Relaxed structures: AuGa on amorphous ZrO2

The learned potential PET-MAD made the oxide and the electrode by melting and quenching. DFT then relaxed the atoms toward forces of 0.1 eV/Å.

A periodic stack of oxide and electrode (Au34Ga33O84Zr42), relaxed in r2SCAN:
193
Lattice="10.5 0 0 0 10.5 0 0 0 26.827" pbc="T T T"
Zr 3.595 2.534 0.029
Zr 1.308 5.966 0.223
Zr 9.604 9.31 0.591
O 8.265 7.581 0.709
Zr 10.253 2.312 0.761
Zr 6.982 1.028 0.923
O 0.71 4.188 1.025
O 3.634 0.312 1.137
O 0.476 0.344 1.191
O 5.434 2.656 1.169
O 0.446 7.719 1.156
O 5.193 8.049 1.2
O 8.175 2.779 1.347
Zr 6.884 4.367 1.743
O 7.885 9.83 1.697
O 5.019 5.537 1.771
O 2.812 2.622 1.995
O 2.295 5.989 2.123
Zr 7.235 7.944 2.334
O 2.752 8.651 2.353
Zr 2.104 0.097 2.454
O 7.768 5.883 2.758
Zr 4.048 7.094 2.761
O 0.075 2.476 2.875
O 6.123 0.883 2.953
Zr 1.508 4.038 3.047
Zr 4.575 2.38 3.228
Zr 1.01 7.521 3.184
O 0.17 5.624 3.497
O 8.947 8.02 3.514
O 6.135 3.763 3.612
O 0.682 9.547 3.593
O 5.698 7.723 3.842
O 8.805 0.591 4.05
O 3.143 0.9 4.039
O 3.37 4.001 4.1
O 2.714 7.07 4.441
Zr 8.955 6.101 4.491
Zr 9.729 2.305 4.826
O 8.722 4.123 4.848
Zr 6.831 0.569 4.867
O 1.028 3.391 5.053
Zr 9.748 9.527 5.079
O 5.207 1.98 5.234
O 0.152 7.561 5.377
Zr 6.623 3.846 5.605
O 7.13 6.094 5.553
O 7.751 9.23 5.596
O 7.723 2.11 5.838
O 5.313 9.892 5.751
Zr 6.129 7.879 5.908
Zr 3.61 0.453 5.997
O 10.355 0.733 6.105
Zr 2.827 3.899 6.06
O 2.277 9.516 6.136
Zr 2.23 7.531 6.349
O 4.841 4.308 6.612
O 4.321 7.462 6.692
O 2.848 2.12 6.97
O 1.987 5.468 6.98
Ga 0.13 0.43 8.066
Au 7.746 4.615 8.32
Ga 5.253 4.38 8.526
Au 7.313 7.586 8.607
Ga 4.823 7.855 8.655
Ga 2.216 1.649 8.891
Au 10.05 8.469 8.938
Ga 1.536 5.506 8.953
Au 8.371 0.144 9.226
Au 2.204 7.895 9.232
Au 3.823 10.159 9.239
Ga 7.415 2.412 9.566
Ga 9.539 5.934 9.639
Au 4.795 2.239 9.999
Au 3.97 5.838 10.109
Ga 6.089 10.39 10.304
Au 2.081 3.602 10.551
Ga 1.868 9.769 11.021
Au 8.672 4.059 11.177
Ga 8.627 7.94 11.232
Au 6.669 6.172 11.442
Ga 0.097 2.193 11.703
Au 10.011 10.234 11.779
Ga 6.17 3.507 11.869
Ga 3.514 2.167 12.231
Au 2.839 7.599 12.261
Au 4.13 10.209 12.349
Ga 1.372 5.329 12.439
Au 7.2 9.64 12.527
Ga 0.346 7.895 12.612
Au 8.102 1.831 12.699
Ga 4.373 5.427 12.696
Ga 5.373 7.969 12.767
Au 9.31 5.961 13.048
Au 1.563 3.061 13.705
Ga 5.932 0.984 14.048
Au 4.804 3.333 14.104
Ga 9.533 3.646 14.116
Ga 2.802 0.579 14.413
Ga 8.92 10.311 14.41
Au 0.781 9.463 14.564
Au 2.61 5.581 14.749
Au 5.025 6.935 15.104
Ga 3.029 8.527 15.392
Ga 6.692 8.866 15.425
Ga 9.291 6.639 15.477
Au 8.352 1.924 15.641
Ga 6.076 4.667 15.846
Au 0.675 1.389 15.87
Au 4.764 10.449 16.131
Ga 2.14 3.531 16.406
Au 8.391 4.559 16.622
Au 8.876 8.757 16.725
Au 0.539 5.412 16.91
Ga 0.787 8.014 16.914
Au 4.466 2.947 17.079
Au 2.925 6.819 17.384
Ga 2.768 0.969 17.454
Au 7.13 0.263 17.558
Au 6.846 6.709 17.557
Ga 10.229 3.081 17.655
Ga 6.892 2.79 17.841
Ga 4.698 5.336 18.117
Au 0.699 10.139 18.323
Ga 5.928 8.757 18.676
Au 3.439 9.248 18.72
Ga 9.223 1.08 18.853
O 6.918 3.375 19.72
O 4.883 5.279 20.052
O 3.511 2.202 20.442
O 8.659 5.511 20.386
O 7.016 8.499 20.437
Zr 6.748 6.316 20.472
O 1.254 7.377 20.526
O 5.691 0.89 20.622
O 8.504 1.399 20.705
O 2.136 4.967 20.735
Zr 0.182 5.687 20.771
Zr 5.26 3.132 20.947
O 0.034 3.537 20.911
Zr 3.314 6.698 20.985
Zr 8.485 3.405 21.147
Zr 0.95 9.363 21.083
Zr 3.859 0.185 21.319
Zr 7.294 10.333 21.347
O 1.65 0.734 21.46
O 9.444 9.403 21.543
Zr 1.987 2.987 21.556
O 3.036 8.852 21.594
O 5.312 7.045 21.788
O 6.754 4.635 21.95
O 3.829 3.913 22.332
O 6.07 2.359 22.717
O 10.358 5.801 22.668
O 5.637 9.899 22.732
O 3.044 6.511 23.005
O 3.526 1.054 23.165
O 8.855 3.164 23.184
O 0.852 8.655 23.191
O 7.942 0.227 23.408
O 1.533 3.357 23.579
Zr 5.693 7.927 23.555
O 7.76 7.9 23.645
Zr 9.399 9.233 23.571
Zr 6.478 4.057 23.966
Zr 3.218 4.605 24.134
O 10.452 0.509 24.213
Zr 5.412 1.065 24.273
Zr 10.158 4.707 24.345
O 8.086 5.238 24.407
O 5.127 5.602 24.418
Zr 2.269 7.838 24.389
O 4.099 8.783 24.473
Zr 1.937 0.862 24.62
Zr 8.82 1.704 24.634
O 4.555 3.075 24.846
O 1.578 5.812 24.924
O 6.934 2.307 25.165
O 3.847 0.844 25.597
Zr 8.084 6.885 25.639
O 6.088 7.595 25.619
O 9.447 8.615 25.554
O 2.006 9.59 25.584
O 9.853 3.111 25.674
O 9.931 5.918 26.018
O 1.691 2.054 26.233
O 5.992 10.487 26.28
O 3.34 4.628 26.435
O 3.125 7.329 26.405
O 8.854 0.784 26.622
Zr 4.94 6.15 26.612
Zr 4.121 9.391 26.602
O 6.826 5.281 26.741

A periodic stack of oxide and electrode (Au34Ga33O84Zr42), relaxed in r2SCAN:
193
Lattice="10.5 0 0 0 10.5 0 0 0 27.0934" pbc="T T T"
Zr 2.277 3.377 0.18
Zr 7.302 1.215 0.334
Zr 6.917 5.869 0.275
O 6.052 9.939 0.262
O 3.182 1.506 0.489
Zr 9.537 3.505 0.554
O 0.8 4.833 0.819
O 2.969 6.606 1.241
Zr 9.225 9.017 1.336
O 0.248 7.428 1.377
O 0.421 2.351 1.481
O 8.789 5.329 1.474
O 7.892 2.944 1.574
Zr 2.152 8.652 1.649
O 5.883 1.423 1.949
O 3.484 3.606 1.989
O 5.996 5.289 1.984
O 0.536 9.891 2.031
O 8.576 0.387 2.183
O 3.622 10.028 2.348
Zr 3.973 1.645 2.494
O 8.093 8.035 2.563
Zr 3.839 5.479 2.742
Zr 0.24 5.848 2.744
Zr 0.042 1.114 3.028
Zr 7.566 4.513 3.1
O 2.032 1.577 3.507
O 2.462 8.045 3.521
Zr 7.21 1.101 3.721
O 1.938 5.29 3.727
O 4.833 7.047 3.657
O 6.172 9.806 3.656
O 6.399 3.162 3.914
O 9.061 2.212 3.98
O 9.492 4.815 3.97
Zr 4.333 9.072 4.133
O 10.433 7.232 4.244
Zr 7.438 8.334 4.43
O 4.42 1.339 4.517
O 7.293 6.097 4.598
O 4.223 4.555 4.716
O 8.458 10.044 4.826
O 0.329 0.588 5.204
Zr 2.337 1.176 5.418
Zr 1.644 7.698 5.4
O 2.938 9.707 5.458
Zr 5.276 6.269 5.609
O 7.109 1.691 5.748
Zr 9.312 5.975 5.73
O 5.703 8.242 5.667
Zr 5.465 2.848 5.774
O 0.953 3.051 5.803
Zr 2.348 4.558 5.838
Zr 9.475 2.455 5.961
O 3.275 6.629 6.003
O 8.601 7.823 6.173
O 0.78 5.871 6.255
O 3.396 2.698 6.498
Zr 9.571 9.692 6.539
O 6.028 4.653 6.582
O 8.757 4.209 6.669
O 0.763 8.81 6.724
O 9.342 1.089 7.401
Ga 7.226 4.4 8.176
Ga 3.759 3.097 8.536
Au 3.042 5.46 8.619
Au 6.068 2.203 8.824
Ga 8.361 0.829 9.107
Au 7.376 6.664 9.321
Ga 6.594 9.125 9.263
Au 9.181 8.921 9.385
Ga 0.649 7.361 9.74
Au 9.73 5.127 9.845
Au 4.547 10.362 9.95
Au 2.545 1.771 10.255
Ga 1.42 3.996 10.288
Ga 5.146 6.093 10.281
Au 3.1 7.59 10.407
Au 8.215 2.82 10.675
Au 10.303 0.631 10.923
Ga 2.041 9.852 10.928
Ga 6.053 1.359 11.56
Ga 7.717 5.121 11.552
Ga 8.008 7.823 11.636
Au 5.423 3.903 11.652
Ga 5.09 8.527 11.819
Au 1.244 5.847 12.015
Au 0.019 8.452 12.126
Ga 3.699 5.507 12.523
Ga 8.782 1.432 12.747
Ga 1.47 1.798 12.651
Au 7.09 9.868 12.785
Au 4.006 2.041 13.032
Au 2.676 8.834 13.226
Au 9.164 6.263 13.298
Au 2.009 4.014 13.981
Au 8.166 3.831 14.138
Au 4.914 7.312 14.12
Ga 3.916 0.03 14.538
Au 10.47 2.042 14.704
Ga 5.813 2.695 14.712
Au 0.881 7.314 14.804
Ga 0.875 10.062 14.786
Ga 6.362 5.388 14.948
Au 9.05 9.043 14.895
Au 7.717 1.171 15.071
Ga 10.35 4.888 15.284
Ga 6.274 9.68 15.321
Ga 3.007 6.089 15.444
Ga 2.262 2.587 16.132
Au 4.335 4.046 16.18
Au 7.107 7.536 16.382
Au 2.496 0.136 16.777
Ga 9.74 7.284 16.801
Au 4.52 8.565 16.773
Ga 9.301 1.135 17.067
Ga 2.013 8.08 17.125
Au 8.429 5.211 17.238
Au 0.087 3.391 17.398
Ga 5.924 5.55 17.669
Au 0.003 9.441 17.852
Ga 7.955 9.372 17.971
Au 6.874 1.123 18.079
Au 3.579 6.369 18.196
Ga 4.582 0.174 18.254
Ga 1.994 4.528 18.546
Ga 5.486 3.159 18.688
Ga 8.257 3.192 18.663
Ga 0.824 1.216 18.776
Au 3.137 2.267 18.91
O 7.886 8.814 19.868
O 4.408 9.817 20.016
O 0.971 5.289 20.099
O 8.64 3.658 20.629
Zr 9.826 8.694 20.621
O 5.705 3.427 20.706
Zr 2.447 6.628 20.736
O 1.459 8.492 20.655
Zr 6.237 9.463 20.886
O 9.789 0.11 21.091
O 9.215 6.672 21.249
Zr 10.072 4.854 21.424
Zr 2.915 9.795 21.511
Zr 3.942 3.113 21.614
O 3.18 4.953 21.774
O 3.681 7.778 21.845
O 7.049 0.449 21.954
O 2.843 1.377 21.979
O 6.508 7.868 22.073
Zr 7.16 3.502 22.158
O 4.76 9.865 22.606
O 1.233 6.501 22.657
O 9.469 8.725 22.773
Zr 8.99 0.284 22.901
O 0.644 3.791 22.998
O 5.476 2.486 23.121
O 8.748 4.781 23.102
O 6.222 4.9 23.206
Zr 8.255 6.876 23.163
O 1.674 9.895 23.199
O 8.131 2.24 23.461
Zr 4.932 7.83 23.534
O 3.259 3.306 23.735
Zr 2.162 5.044 23.737
Zr 5.878 0.603 23.879
O 10.432 1.278 23.938
Zr 1.991 1.512 23.881
Zr 1.01 8.155 24.145
O 4.189 5.886 24.369
O 7.604 10.101 24.368
Zr 9.644 3.185 24.509
O 9.697 6.949 24.539
O 6.812 7.315 24.507
O 3.033 7.995 24.568
Zr 5.173 4.042 24.734
O 3.515 0.789 24.863
O 5.247 9.345 25.011
O 1.588 6.049 25.446
O 1.211 2.923 25.558
O 5.89 1.53 25.826
O 9.498 4.698 25.919
Zr 7.07 8.819 25.943
O 6.563 4.45 26.095
O 0.566 8.43 26.063
O 8.803 2.228 26.258
Zr 3.512 6.805 26.27
O 3.665 4.473 26.351
Zr 10.324 6.519 26.506
Zr 4.249 0.027 26.598
O 5.49 7.123 26.773
O 8.489 10.054 26.86
O 8.34 7.42 26.962
O 3.202 8.839 27.019

A periodic stack of oxide and electrode (Au34Ga33O84Zr42), relaxed in r2SCAN:
193
Lattice="10.5 0 0 0 10.5 0 0 0 26.8177" pbc="T T T"
O 2.703 2.145 0.109
Zr 7.396 9.472 0.058
Zr 3.673 4.112 0.255
O 5.433 5.326 0.252
O 9.271 3.195 0.406
Zr 7.273 2.106 0.508
O 1.477 8.184 0.588
O 9.431 8.905 0.845
O 0.574 0.799 0.87
O 5.889 0.133 1.072
O 2.665 5.684 1.104
O 3.06 10.269 1.239
O 7.75 5.916 1.318
O 8.298 0.566 1.353
O 10.478 5.841 1.68
Zr 5.745 6.708 1.722
O 1.125 3.349 1.783
O 4.382 8.152 1.946
O 7.072 8.347 1.999
Zr 2.313 1.578 2.21
O 7.148 3.125 2.284
O 3.797 3.705 2.383
Zr 9.565 3.844 2.387
Zr 2.338 8.617 2.425
Zr 8.953 7.166 2.518
Zr 9.796 10.497 2.541
O 4.263 1.268 2.836
Zr 5.354 9.884 2.991
Zr 2.119 4.896 3.057
O 0.003 8.461 3.168
O 1.421 10.465 3.172
O 9.849 2.006 3.302
Zr 5.523 2.712 3.417
O 8.626 5.248 3.485
O 5.722 6.017 3.541
O 2.296 6.868 3.593
O 3.622 9.515 3.981
O 6.384 0.911 4.075
O 0.358 4.351 4.145
O 2.15 2.168 4.347
O 8.833 10.127 4.297
O 8.529 7.383 4.597
O 6.193 8.904 4.674
O 2.884 4.827 5.059
Zr 2.438 0.183 5.19
Zr 0.168 2.453 5.246
Zr 6.164 6.944 5.234
O 5.349 3.284 5.299
Zr 10.176 8.759 5.324
Zr 9.263 5.469 5.375
O 0.454 0.493 5.685
Zr 2.459 6.81 5.737
O 1.761 8.783 5.667
Zr 7.31 10.326 5.67
O 8.92 3.437 5.834
O 0.283 6.734 5.768
O 4.409 6.995 6.032
O 7.273 5.464 6.138
Zr 3.415 3.376 6.417
O 3.528 1.28 6.554
O 8.812 9.195 6.727
O 7.162 1.48 6.818
O 1.337 3.198 6.799
Zr 6.889 3.509 6.801
O 4.987 3.946 7.695
Au 5.738 9.224 8.05
Ga 8.103 8.245 8.33
Ga 3.699 0.428 8.362
Ga 3.097 8.39 8.517
Ga 0.716 3.772 8.576
Au 2.173 6.035 8.567
Au 9.771 6.012 8.59
Ga 7.469 1.167 8.954
Au 8.621 3.505 9.078
Ga 4.492 5.065 9.194
Au 1.377 10.166 9.403
Au 7.247 6.02 9.723
Ga 0.229 8.011 9.755
Ga 10.208 1.652 9.949
Au 2.432 2.203 9.9
Au 5.239 1.431 10.103
Au 4.892 7.466 10.237
Au 8.941 9.845 10.216
Ga 2.112 4.481 10.86
Ga 7.058 3.789 11.064
Au 4.591 3.797 11.344
Ga 7.189 8.112 11.271
Ga 2.798 8.72 11.328
Ga 6.989 0.428 11.633
Au 1.271 6.782 11.78
Ga 3.513 0.793 11.981
Au 0.853 0.66 12.129
Au 8.822 2.196 12.119
Au 9.386 5.111 12.064
Ga 3.952 6.071 12.382
Ga 9.485 7.79 12.65
Au 5.027 9.33 12.651
Au 1.452 4.523 13.365
Au 3.5 2.677 13.629
Au 7.127 7.694 13.841
Ga 7.719 5.272 14.053
Au 0.654 9.106 14.133
Au 7.077 0.095 14.257
Au 6.883 2.863 14.299
Ga 9.734 3.65 14.415
Ga 1.806 0.949 14.543
Ga 1.979 6.998 14.521
Au 9.727 1.149 14.606
Au 4.527 6.898 14.74
Ga 3.398 9.325 14.814
Ga 4.983 4.409 14.91
Ga 4.988 1.256 15.308
Ga 8.883 9.479 15.723
Ga 2.393 3.859 15.808
Au 0.471 5.473 15.968
Ga 8.466 6.83 16.161
Au 6.534 8.641 16.55
Ga 10.238 2.312 16.916
Au 8.633 4.297 16.907
Au 0.11 8.033 16.934
Au 2.15 1.568 17.041
Au 6.163 5.782 16.98
Au 4.45 3.363 17.299
Ga 4.195 7.482 17.265
Au 4.219 10.105 17.255
Ga 1.945 6.578 17.802
Ga 1.911 9.57 18.063
Au 10.054 10.473 18.055
Au 8.047 1.708 18.233
Ga 5.55 1.34 18.466
Ga 6.693 3.806 18.477
Ga 7.493 9.7 18.702
O 1.394 6.21 19.672
O 3.77 4.491 20.135
O 2.136 9.719 20.102
O 4.77 1.422 20.306
O 4.211 7.787 20.335
O 6.685 3.955 20.443
Zr 4.245 9.813 20.36
O 9.79 8.28 20.597
Zr 3.153 6.248 20.806
Zr 0.398 9.99 21.041
O 9.494 4.633 21.127
Zr 4.768 3.206 21.184
Zr 0.094 6.466 21.216
Zr 7.8 8.561 21.517
O 5.947 9.498 21.53
O 0.889 1.496 21.585
O 6.694 6.535 21.62
Zr 7.646 4.708 22.018
O 1.706 7.411 22.069
Zr 0.136 3.197 22.204
O 1.284 4.898 22.285
O 8.873 10.145 22.289
O 3.654 10.389 22.339
O 9.11 6.924 22.64
O 3.441 2.802 22.703
O 3.965 5.656 22.654
O 6.027 3.787 22.873
O 1.11 9.846 22.915
O 8.904 2.79 23.09
Zr 5.626 6.699 23.315
Zr 2.337 1.017 23.429
O 6.593 1.126 23.393
O 6.974 8.413 23.507
Zr 5.357 9.963 23.538
O 4.242 8.145 23.732
Zr 2.555 4.542 23.928
Zr 2.184 8.236 23.896
Zr 8.576 0.85 23.967
O 1.239 2.821 24.003
O 7.228 5.772 24.167
Zr 5.626 2.676 24.547
O 4.194 1.109 24.561
Zr 8.784 7.505 24.563
O 2.325 6.407 24.842
O 4.201 4.099 25.034
O 0.38 7.947 25.052
O 10.344 1.073 25.201
O 8.898 9.482 25.152
O 2.265 10.02 25.158
O 7.174 3.465 25.628
O 5.521 9.614 25.618
O 7.487 0.879 25.729
O 9.514 5.902 25.756
O 1.638 4.338 26.001
O 7.322 7.504 26.091
Zr 0.285 9.708 26.227
Zr 7.562 5.347 26.257
Zr 0.617 2.55 26.447
Zr 4.233 0.409 26.585
Zr 0.983 6.334 26.622
O 5.222 2.325 26.742

A periodic stack of oxide and electrode (Au34Ga33O84Zr42), relaxed in r2SCAN:
193
Lattice="10.5 0 0 0 10.5 0 0 0 26.9504" pbc="T T T"
O 6.079 4.082 0.01
O 8.062 0.305 0.123
Zr 7.664 5.573 0.103
Zr 7.177 8.979 0.094
Zr 3.574 9.869 0.09
O 8.592 3.419 0.16
Zr 6.704 2.076 0.262
Zr 4.137 6.29 0.444
O 2.143 6.396 0.621
O 10.331 1.615 0.986
O 0.513 4.093 1.24
O 8.255 7.571 1.16
O 2.533 0.516 1.3
O 3.792 8.275 1.347
O 10.474 9.384 1.334
O 5.199 1.695 1.705
O 3.4 4.441 1.69
O 0.159 6.83 1.931
O 6.099 9.389 1.952
O 7.974 4.933 2.075
O 5.409 6.397 2.113
O 7.622 2.046 2.166
Zr 9.274 3.248 2.186
Zr 1.608 5.42 2.41
Zr 0.911 0.534 2.461
Zr 3.884 2.765 2.802
Zr 9.469 8.168 2.929
Zr 6.623 0.527 3.152
Zr 4.73 8.184 3.16
O 8.475 9.995 3.286
O 2.181 1.856 3.538
Zr 6.668 5.504 3.474
O 10.107 1.855 3.575
O 2.851 6.872 3.626
O 10.293 4.464 3.657
O 5.231 4.021 3.828
O 7.981 7.062 4.048
O 0.491 9.633 4.012
O 2.464 4.275 4.223
O 5.002 1.473 4.349
O 3.425 9.321 4.345
O 5.985 9.41 4.508
O 0.055 7.139 4.613
Zr 0.835 3.055 4.839
O 5.41 6.764 4.76
O 7.595 1.441 4.889
O 7.638 4.358 4.936
Zr 1.831 8.185 5.007
Zr 9.262 0.362 5.067
Zr 3.801 5.448 5.249
Zr 9.39 5.582 5.36
Zr 6.115 2.921 5.555
Zr 7.063 8.043 5.863
Zr 4.649 10.348 5.889
O 0.196 1.52 6.045
O 8.545 9.287 6.006
O 0.114 4.37 6.217
O 2.544 6.592 6.264
O 4.765 4.168 6.38
O 8.118 6.519 6.737
O 5.629 1.351 6.838
O 5.589 8.863 6.999
Au 2.474 9.622 7.506
Ga 0.705 0.947 7.842
Ga 2.03 7.237 8.094
Ga 8.164 5.845 8.605
Au 2.95 1.644 8.715
Ga 5.503 1.606 8.775
Ga 4.645 8.517 8.79
Au 6.778 3.848 8.913
Au 9.352 10.309 8.919
Au 10.331 6.771 9.403
Ga 8.045 1.811 9.713
Au 2.158 5.318 9.729
Au 4.959 6.252 9.686
Ga 4.13 3.71 9.76
Au 6.642 10.124 9.949
Ga 1.246 2.804 10.21
Ga 8.518 8.386 10.31
Ga 4.072 10.367 10.495
Au 9.671 2.009 11.547
Au 1.908 0.748 11.604
Au 5.862 4.449 11.619
Au 6.754 7.293 11.697
Au 0.22 4.719 11.756
Au 4.212 2.243 12.201
Ga 4.259 6.603 12.306
Au 9.629 7.242 12.262
Ga 2.763 4.29 12.428
Ga 8.244 4.928 12.526
Ga 0.425 9.385 12.534
Au 3.062 8.852 12.615
Au 5.718 10.048 12.563
Ga 1.6 6.74 13.027
Ga 7.784 1.112 13.066
Au 6.696 3.249 13.939
Au 0.237 1.047 13.968
Ga 10.433 3.533 14.152
Au 5.786 6.204 14.359
Ga 8.038 7.592 14.495
Ga 5.232 1.234 14.558
Ga 4.699 8.554 14.708
Ga 2.396 10.15 14.764
Au 2.837 2.136 14.911
Au 2.126 4.875 14.925
Au 10.256 8.901 15.08
Au 8.438 5.098 15.231
Ga 0.06 6.38 15.22
Au 6.876 9.777 15.211
Ga 4.545 4.165 15.439
Ga 8.95 0.547 15.672
Ga 7.854 2.906 16.353
Au 3.875 6.74 16.45
Ga 1.981 8.481 16.715
Au 5.488 2.356 17.076
Au 6.303 5.17 17.249
Ga 3.078 1.306 17.373
Ga 1.71 5.752 17.407
Au 10.018 1.944 17.463
Ga 6.293 0.073 17.59
Au 10.332 7.6 17.751
Au 3.981 9.524 17.887
Au 3.688 4.184 18.191
Au 9.96 4.647 18.176
Ga 5.597 7.54 18.219
Ga 10.091 10.102 18.327
Ga 1.49 3.071 18.494
Ga 8.136 6.324 18.493
Au 7.882 8.893 18.594
O 5.291 7.168 20.107
O 0.473 10.078 20.183
O 7.152 2.208 20.5
O 1.205 3.055 20.512
O 7.658 5.896 20.48
O 3.071 1.234 20.693
O 0.27 6.703 20.781
Zr 7.61 0.297 20.892
O 2.886 8.213 21.009
Zr 6.959 4.047 21.132
O 4.926 4.376 21.089
O 5.921 9.694 21.072
Zr 0.289 4.819 21.258
Zr 7.066 7.606 21.276
Zr 0.938 1.193 21.395
Zr 3.991 6.447 21.402
Zr 0.834 8.487 21.354
Zr 3.954 10.099 21.551
Zr 3.422 3.058 21.657
O 8.582 9.071 21.655
O 2.433 5.012 21.758
O 9.452 1.3 21.864
O 8.949 4.213 22.108
O 1.986 10.099 22.501
O 5.674 6.714 22.603
O 4.4 1.346 22.864
O 1.765 2.365 22.904
O 7.206 0.415 23.028
O 6.713 3.466 23.064
O 8.208 7.118 23.185
O 0.422 5.36 23.265
O 0.242 8.573 23.329
O 3.266 7.045 23.356
O 4.531 9.231 23.432
Zr 8.415 2.128 23.522
O 3.79 3.827 23.628
Zr 8.721 9.171 23.778
Zr 8.989 5.452 23.996
Zr 2.287 5.386 24.097
Zr 2.262 8.774 24.313
Zr 5.492 0.414 24.419
Zr 5.29 7.455 24.535
O 9.341 0.479 24.553
O 9.476 3.426 24.621
Zr 2.686 2.108 24.7
Zr 5.582 3.89 24.817
O 6.777 8.997 24.81
O 7.183 5.284 24.989
O 3.22 0.122 25.078
O 6.941 2.009 25.113
O 1.432 6.94 25.15
O 4.349 5.601 25.373
O 1.856 3.928 25.494
O 4.556 2.259 25.574
O 0.952 1.538 25.684
O 3.804 8.137 25.75
O 9.241 8.67 25.851
O 9.545 5.854 26.077
O 1.358 9.258 26.159
Zr 0.103 3.269 26.358
Zr 10.108 0.063 26.467
O 5.485 10.44 26.507
O 6.135 7.113 26.562
Zr 0.35 7.444 26.856
